Relaxed structures: P-3m1 La2O3(01-11) on Fm-3m ThO2(111)

2 cells of La2O3(01-11) on 4 of ThO2(111), with [2-1-10] along [10-1]; the film is strained by +0.7% and −1.7% in the plane and +0.6% along its normal. The learned potential PET-MAD placed the film on the substrate, for up to three pairs of terminations. DFT then relaxed up to 6 Å on each side of the interface, with the rest of the substrate held and the rest of the film rigid, and the same atoms of each slab alone.

The interface (28 La, 90 O and 24 Th atoms), relaxed in r2SCAN+rVV10:
142
Lattice="3.9524 0 0 0 13.6917 0 0 0 53.76" pbc="T T F"
O 3.948 0.001 7.454
O 1.972 3.424 7.454
O 3.948 6.847 7.454
O 1.972 10.27 7.454
Th 1.973 1.14 8.189
Th 3.95 4.563 8.189
Th 1.973 7.986 8.189
Th 3.95 11.409 8.189
O 3.951 2.284 9.03
O 1.975 5.707 9.03
O 3.951 9.13 9.03
O 1.975 12.553 9.03
O 1.976 1.141 10.54
O 0 4.563 10.54
O 1.976 7.986 10.54
O 0 11.409 10.54
Th 3.95 2.282 11.358
Th 1.974 5.705 11.358
Th 3.95 9.128 11.358
Th 1.974 12.55 11.358
O 0 0 12.175
O 1.976 3.423 12.175
O 0 6.846 12.175
O 1.976 10.269 12.175
O 0 2.282 13.789
O 1.976 5.705 13.789
O 0 9.128 13.789
O 1.976 12.551 13.789
Th 0 0 14.595
Th 1.976 3.423 14.595
Th 0 6.846 14.595
Th 1.976 10.269 14.595
O 1.976 1.141 15.402
O 0 4.564 15.402
O 1.976 7.987 15.402
O 0 11.41 15.402
O 0 0 17.016
O 1.976 3.423 17.016
O 0 6.846 17.016
O 1.976 10.269 17.016
Th 1.976 1.141 17.822
Th 0 4.564 17.822
Th 1.976 7.987 17.822
Th 0 11.41 17.822
O 0 2.282 18.629
O 1.976 5.705 18.629
O 0 9.128 18.629
O 1.976 12.551 18.629
O 1.963 1.139 20.243
O 0.009 4.562 20.24
O 1.99 7.985 20.243
O 3.944 11.408 20.24
Th 1.999 5.697 21.042
Th 1.955 12.543 21.042
Th 3.951 2.286 21.052
Th 0.003 9.131 21.052
O 0.038 6.843 21.848
O 3.916 13.688 21.848
O 1.979 3.421 21.865
O 1.976 10.267 21.866
O 3.942 2.297 23.459
O 2.052 5.681 23.457
O 0.013 9.143 23.459
O 1.903 12.527 23.457
Th 0.08 6.841 24.235
Th 3.875 13.687 24.234
Th 2.042 3.416 24.299
Th 1.914 10.261 24.299
O 1.888 1.142 24.982
O 2.068 7.987 24.982
O 0.114 4.558 25.097
O 3.842 11.404 25.097
O 3.78 0.024 26.659
O 0.176 6.87 26.659
O 2.221 3.348 26.884
O 1.737 10.194 26.881
La 1.79 1.047 27.384
La 2.166 7.894 27.384
La 0.271 4.673 27.49
La 3.686 11.518 27.489
O 2.38 5.763 28.653
O 1.579 12.607 28.653
O 0.747 1.907 29.433
O 3.217 8.754 29.431
La 2.781 3.045 30.447
La 1.182 9.892 30.447
La 3.094 6.601 30.767
La 0.871 13.446 30.768
O 0.752 4.654 30.854
O 3.207 11.501 30.857
O 2.835 0.871 31.476
O 1.13 7.717 31.475
O 2.969 3.404 32.681
O 0.993 10.25 32.681
La 0.994 4.54 33.358
La 2.97 11.386 33.358
O 2.97 6.348 33.613
O 0.993 13.194 33.613
La 2.972 1.313 33.87
La 0.996 8.159 33.87
O 0.996 2.445 34.551
O 2.973 9.291 34.551
O 0.993 5.035 35.667
O 2.969 11.881 35.667
La 2.97 6.171 36.343
La 0.994 13.017 36.343
O 2.97 1.133 36.598
O 0.993 7.979 36.598
La 0.996 2.944 36.855
La 2.972 9.789 36.855
O 2.973 4.076 37.536
O 0.996 10.922 37.536
O 2.969 6.666 38.652
O 0.993 13.512 38.652
La 2.97 0.956 39.329
La 0.994 7.802 39.329
O 0.993 2.764 39.583
O 2.97 9.61 39.583
La 2.972 4.574 39.84
La 0.996 11.42 39.84
O 0.996 5.707 40.521
O 2.973 12.553 40.521
O 2.968 1.507 41.611
O 0.992 8.353 41.611
La 0.992 2.615 42.261
La 2.968 9.461 42.261
O 2.967 4.406 42.641
O 0.991 11.251 42.641
La 0.992 6.249 42.847
La 2.968 13.095 42.847
O 0.994 0.548 43.473
O 2.97 7.393 43.473
O 0.991 3.093 44.543
O 2.967 9.939 44.543
La 2.966 4.189 45.19
La 0.989 11.034 45.19
O 0.989 5.948 45.335
O 2.966 12.794 45.335
La 0.99 1.052 45.753
La 2.967 7.898 45.753
O 2.968 2.177 46.343
O 0.992 9.023 46.343

The strained slab of P-3m1 La2O3(01-11) alone (28 La and 42 O atoms), relaxed in r2SCAN+rVV10:
70
Lattice="3.9524 0 0 0 13.6917 0 0 0 33.6" pbc="T T F"
O 2.976 0.015 7.017
O 1 6.861 7.017
La 1.001 1.128 7.622
La 2.977 7.974 7.622
O 2.971 3.083 8.03
O 0.995 9.929 8.03
La 1 4.837 8.171
La 2.976 11.683 8.171
O 2.976 5.933 8.826
O 1 12.779 8.826
O 0.999 1.66 9.901
O 2.975 8.506 9.901
La 2.975 2.795 10.543
La 0.999 9.641 10.543
O 1 4.64 10.739
O 2.976 11.486 10.739
La 2.976 6.436 11.114
La 1 13.282 11.114
O 2.976 0.689 11.791
O 1 7.534 11.791
O 2.976 3.36 12.882
O 1 10.206 12.882
La 1.001 4.496 13.558
La 2.977 11.342 13.558
O 2.976 6.305 13.813
O 1 13.15 13.813
La 2.979 1.269 14.07
La 1.003 8.115 14.07
O 1.003 2.402 14.751
O 2.98 9.247 14.751
O 1 4.991 15.867
O 2.976 11.837 15.867
La 2.977 6.127 16.544
La 1.001 12.973 16.544
O 2.976 1.089 16.798
O 1 7.935 16.798
La 1.003 2.9 17.055
La 2.979 9.746 17.055
O 2.98 4.032 17.736
O 1.003 10.878 17.736
O 2.976 6.622 18.852
O 1 13.468 18.852
La 2.977 0.912 19.529
La 1.001 7.758 19.529
O 1 2.72 19.783
O 2.976 9.566 19.783
La 2.979 4.53 20.04
La 1.003 11.376 20.04
O 1.003 5.663 20.721
O 2.98 12.509 20.721
O 2.975 1.463 21.811
O 0.999 8.309 21.811
La 0.999 2.571 22.461
La 2.975 9.417 22.461
O 2.974 4.362 22.84
O 0.998 11.207 22.84
La 0.999 6.205 23.047
La 2.975 13.051 23.047
O 1.001 0.504 23.673
O 2.977 7.349 23.673
O 0.998 3.049 24.743
O 2.974 9.895 24.743
La 2.973 4.145 25.39
La 0.996 10.991 25.39
O 0.996 5.904 25.535
O 2.972 12.75 25.535
La 0.997 1.008 25.953
La 2.974 7.854 25.953
O 2.975 2.134 26.543
O 0.999 8.979 26.543
